Relaxed surfaces of CaSe2 (Pa-3)

Miller indices refer to the conventional cell with roughly a = 7.0 Å. A slab's termination, or an adsorbate's site, needn't be the most stable one. Unless it was free, the lattice is the bulk crystal's, which may come from another functional.

A (100) slab (8 Ca and 16 Se atoms), relaxed in r2SCAN:
24
Lattice="6.9814 0 0 0 6.9814 0 0 0 26.8691" pbc="T T F"
Se 2.783 0.77 7.467
Se 0.707 4.261 7.467
Ca 0.091 0.005 8.347
Ca 3.4 3.496 8.347
Se 6.286 2.843 8.789
Se 4.187 6.334 8.789
Se 2.788 2.758 11.069
Se 0.702 6.249 11.069
Ca 6.931 3.439 11.633
Ca 3.541 6.929 11.633
Se 6.304 0.657 12.433
Se 4.168 4.148 12.433
Se 2.813 0.657 14.436
Se 0.678 4.148 14.436
Ca 3.44 3.439 15.236
Ca 0.051 6.929 15.236
Se 6.279 2.758 15.8
Se 4.193 6.249 15.8
Se 2.795 2.843 18.08
Se 0.696 6.334 18.08
Ca 3.581 0.005 18.522
Ca 6.891 3.496 18.522
Se 6.274 0.77 19.402
Se 4.198 4.261 19.402

A (210) slab (16 Ca and 32 Se atoms), relaxed in r2SCAN with the first 16 atoms held:
48
Lattice="6.9814 0 0 0 15.6109 0 0 0 27.1792" pbc="T T F"
Se 0.688 0.308 11.577
Se 2.802 8.113 11.577
Ca 3.491 0 12.501
Ca 0 7.805 12.501
Se 4.179 7.498 13.425
Se 6.293 15.303 13.425
Se 6.293 3.76 13.754
Se 4.179 11.565 13.754
Ca 3.491 4.683 14.062
Ca 0 12.489 14.062
Se 0.688 5.607 14.37
Se 2.802 13.412 14.37
Se 2.802 1.869 14.7
Se 0.688 9.674 14.7
Ca 0 1.561 15.623
Ca 3.491 9.367 15.623
Se 6.544 0.127 7.17
Se 3.928 7.932 7.17
Ca 3.871 0.387 8.338
Ca 6.601 8.193 8.338
Se 1.158 1.386 8.431
Se 0.391 5.419 8.39
Se 2.333 9.192 8.431
Se 3.1 13.225 8.39
Ca 3.108 6.295 9.377
Ca 0.383 14.101 9.377
Se 6.039 5.994 10.307
Se 4.433 13.8 10.307
Se 4.282 2.179 10.635
Se 6.19 9.985 10.635
Ca 0.072 3.149 10.737
Ca 3.419 10.955 10.737
Se 2.837 3.975 11.237
Se 0.654 11.78 11.237
Se 4.533 5.745 16.432
Se 5.939 13.55 16.432
Se 4.135 1.349 16.64
Se 6.337 9.154 16.64
Ca 0.317 6.203 17.254
Ca 3.174 14.009 17.254
Se 3.12 7.163 17.722
Se 0.371 14.969 17.722
Se 0.967 3.394 17.851
Se 2.524 11.2 17.851
Ca 3.878 3.804 18.314
Ca 6.594 11.609 18.314
Se 6.53 4.411 19.497
Se 3.943 12.216 19.497

A (511) slab (32 Ca and 64 Se atoms), relaxed in r2SCAN with the first 36 atoms held:
96
Lattice="9.8732 0 0 4.9366 25.6514 0 0 0 25.75" pbc="T T F"
Se 2.468 0.649 11.522
Se 9.873 8.35 11.541
Se 3.963 7.413 11.806
Ca 2.468 9.976 11.796
Ca 7.405 9.976 11.796
Se 10.847 12.538 11.787
Se 8.379 20.239 11.806
Ca 4.937 22.801 11.796
Ca 9.873 22.801 11.796
Se 11.368 25.364 11.787
Se 4.937 11.601 12.052
Se 12.342 19.302 12.071
Se 4.937 3.6 12.884
Se 12.342 21.55 12.866
Se 8.9 2.663 13.149
Ca 2.468 5.225 13.14
Ca 7.405 5.225 13.14
Se 5.91 7.788 13.131
Se 3.442 15.488 13.149
Ca 4.937 18.051 13.14
Ca 9.873 18.051 13.14
Se 6.431 20.613 13.131
Se 9.873 6.851 13.396
Se 7.405 14.552 13.414
Se 7.405 16.8 14.209
Se 4.937 24.501 14.228
Ca 2.468 0.475 14.484
Ca 7.405 0.475 14.484
Se 0.974 3.038 14.474
Se 8.379 10.738 14.493
Ca 4.937 13.301 14.484
Ca 9.873 13.301 14.484
Se 11.368 15.863 14.474
Se 8.9 23.564 14.493
Se 4.937 2.101 14.739
Se 2.468 9.801 14.758
Se 4.772 22.302 7.159
Se 5.155 24.618 7.336
Se 9.02 21.519 7.543
Se 5.148 0.278 7.794
Se 8.419 8.976 7.792
Se 12.113 13.215 7.762
Se 2.581 7.444 7.971
Ca 7.996 24.187 7.995
Ca 12.19 24.182 8.019
Ca 10.122 11.345 8.239
Ca 4.404 11.522 8.205
Se 9.822 17.814 8.701
Se 2.423 9.652 8.854
Se 4.147 16.837 8.901
Se 3.445 4.054 9.042
Se 6.383 9.304 9.026
Ca 7.519 19.58 9.144
Se 10.817 21.806 9.105
Se 7.471 3.196 9.234
Ca 9.916 6.742 9.157
Ca 12.329 19.235 9.199
Se 4.911 21.103 9.241
Ca 5.006 6.555 9.258
Ca 5.003 1.835 10.199
Se 7.532 5.384 10.208
Ca 12.403 14.663 10.225
Se 5.163 13.265 10.342
Se 1.545 4.502 10.419
Se 5.899 17.471 10.403
Ca 9.84 2.028 10.507
Se 13.354 25.032 10.499
Se 8.771 12.347 10.586
Ca 7.518 15.035 10.618
Se 10.048 16.456 10.659
Se 7.397 24.015 10.826
Se 2.445 12.061 15.56
Ca 4.976 8.676 15.736
Se 9.89 19.738 15.678
Ca 12.389 21.519 15.728
Ca 9.877 8.524 15.751
Ca 7.332 21.397 15.763
Se 3.409 6.098 15.851
Se 6.501 11.176 15.907
Se 4.014 18.978 15.851
Se 10.824 23.974 15.864
Se 4.96 23.06 16.141
Se 7.414 5.368 16.174
Ca 4.862 3.848 17.042
Se 4.792 14.831 17.018
Ca 6.833 16.631 17.035
Ca 12.565 16.589 16.958
Se 7.375 7.548 17.078
Se 1.468 6.465 17.204
Ca 0.723 3.62 17.331
Se 5.873 19.344 17.318
Se 2.041 1.048 17.435
Se 9.696 16.197 17.593
Se 7.676 3.696 17.819
Se 10.012 18.526 17.755
Se 2.986 2.754 18.831

A (201) slab (16 Ca and 32 Se atoms), relaxed in r2SCAN with the first 26 atoms held:
48
Lattice="6.9814 0 0 0 15.6109 0 0 0 30.3014" pbc="T T F"
Se 6.293 11.236 11.864
Se 0.688 7.168 12.193
Ca 3.491 6.244 12.501
Ca 0 14.05 12.501
Se 6.293 5.321 12.809
Se 0.688 1.253 13.139
Se 4.179 14.358 13.425
Se 2.802 10.29 13.754
Ca 3.491 1.561 14.062
Ca 0 9.367 14.062
Se 4.179 8.443 14.37
Se 2.802 4.375 14.7
Se 6.293 1.869 14.986
Se 0.688 13.412 15.315
Ca 0 4.683 15.623
Ca 3.491 12.489 15.623
Se 6.293 11.565 15.931
Se 0.688 7.498 16.261
Se 4.179 4.991 16.547
Se 2.802 0.924 16.877
Ca 0 0 17.184
Ca 3.491 7.805 17.184
Se 4.179 14.687 17.492
Se 2.802 10.62 17.822
Se 6.293 8.113 18.108
Se 0.688 4.046 18.438
Se 2.662 13.41 7.856
Se 4.173 11.577 8.157
Ca 6.943 12.505 8.499
Se 0.63 1.104 8.974
Ca 3.367 0.145 9.446
Se 6.201 14.962 9.778
Se 0.725 10.336 10.148
Se 2.794 4.181 10.565
Ca 3.444 11.181 10.929
Ca 0.082 3.126 11.035
Se 4.169 2.334 11.223
Se 2.791 13.889 11.544
Ca 6.961 10.943 18.691
Ca 3.398 3.01 18.764
Se 6.237 2.213 18.981
Se 0.848 13.795 19.437
Se 4.213 10.99 19.72
Ca 3.762 13.767 20.212
Ca 0.106 0.598 21.215
Se 2.6 2.058 21.37
Se 6.56 13.316 21.415
Se 4.233 0.378 21.873
